Relaxed structures: Fm-3m Ni(100) on P21/m Nb2Se3(10-1)

6 cells of Ni(100) on 1 of Nb2Se3(10-1), with [001] along [010]; the film is strained by −0.5% and −4.3% in the plane and +2.6% along its normal. The learned potential PET-MAD placed the film on the substrate, for up to three pairs of terminations. DFT then relaxed up to 6 Å on each side of the interface, with the rest of the substrate held and the rest of the film rigid, and the same atoms of each slab alone.

The interface (Nb8Ni42Se12), relaxed in r2SCAN+rVV10:
62
Lattice="3.4528 0 0 0 9.9641 0 0 0 35.84" pbc="T T F"
Se 2.59 6.445 6.9
Se 0.869 9.724 7.037
Se 0.869 3.458 7.398
Nb 2.596 1.621 7.867
Nb 2.592 8.319 8.611
Nb 0.862 5.904 8.742
Nb 0.866 2.658 9.912
Se 2.592 0.767 10.204
Se 0.866 7.795 10.411
Se 2.595 4.665 10.558
Se 0.854 2.552 12.81
Se 2.587 9.313 12.86
Se 0.877 6.357 13.307
Nb 2.602 4.488 13.589
Nb 2.564 1.276 14.504
Nb 0.849 8.758 14.629
Nb 0.795 5.504 15.755
Se 2.524 3.585 16.079
Se 0.807 0.684 16.314
Se 2.566 7.503 16.273
Ni 1.791 1.624 18.317
Ni 0.059 3.31 18.262
Ni 1.799 4.949 18.261
Ni 0.092 6.566 18.266
Ni 1.798 8.268 18.338
Ni 0.063 9.912 18.384
Ni 1.769 3.287 20.044
Ni 0.069 4.939 20.044
Ni 0.045 1.645 20.061
Ni 1.789 6.583 20.051
Ni 0.08 8.247 20.078
Ni 1.803 9.922 20.086
Ni 1.783 1.629 21.837
Ni 0.056 3.287 21.832
Ni 1.792 4.939 21.83
Ni 0.062 6.59 21.837
Ni 1.788 8.254 21.831
Ni 0.063 9.925 21.842
Ni 0.06 1.619 23.614
Ni 1.787 3.28 23.614
Ni 0.06 4.941 23.614
Ni 1.787 6.601 23.614
Ni 0.06 8.262 23.614
Ni 1.787 9.923 23.614
Ni 1.787 1.619 25.393
Ni 0.06 3.28 25.393
Ni 1.787 4.941 25.393
Ni 0.06 6.601 25.393
Ni 1.787 8.262 25.393
Ni 0.06 9.923 25.393
Ni 0.06 1.619 27.173
Ni 1.787 3.28 27.173
Ni 0.06 4.941 27.173
Ni 1.787 6.601 27.173
Ni 0.06 8.262 27.173
Ni 1.787 9.923 27.173
Ni 1.787 1.619 28.953
Ni 0.06 3.28 28.953
Ni 1.787 4.941 28.953
Ni 0.06 6.601 28.953
Ni 1.787 8.262 28.953
Ni 0.06 9.923 28.953

The strained slab of Fm-3m Ni(100) alone (Ni42), relaxed in r2SCAN+rVV10:
42
Lattice="3.4528 0 0 0 9.9641 0 0 0 24" pbc="T T F"
Ni 1.782 1.62 6.693
Ni 0.055 3.281 6.693
Ni 1.782 4.941 6.693
Ni 0.055 6.602 6.693
Ni 1.782 8.263 6.693
Ni 0.055 9.924 6.693
Ni 0.055 1.62 8.422
Ni 1.782 3.281 8.422
Ni 0.055 4.941 8.422
Ni 1.782 6.602 8.422
Ni 0.055 8.263 8.422
Ni 1.782 9.924 8.422
Ni 1.782 1.62 10.217
Ni 0.055 3.281 10.217
Ni 1.782 4.941 10.217
Ni 0.055 6.602 10.217
Ni 1.782 8.263 10.217
Ni 0.055 9.924 10.217
Ni 0.055 1.62 12
Ni 1.782 3.281 12
Ni 0.055 4.941 12
Ni 1.782 6.602 12
Ni 0.055 8.263 12
Ni 1.782 9.924 12
Ni 1.782 1.62 13.78
Ni 0.055 3.281 13.78
Ni 1.782 4.941 13.78
Ni 0.055 6.602 13.78
Ni 1.782 8.263 13.78
Ni 0.055 9.924 13.78
Ni 0.055 1.62 15.559
Ni 1.782 3.281 15.559
Ni 0.055 4.941 15.559
Ni 1.782 6.602 15.559
Ni 0.055 8.263 15.559
Ni 1.782 9.924 15.559
Ni 1.782 1.62 17.339
Ni 0.055 3.281 17.339
Ni 1.782 4.941 17.339
Ni 0.055 6.602 17.339
Ni 1.782 8.263 17.339
Ni 0.055 9.924 17.339
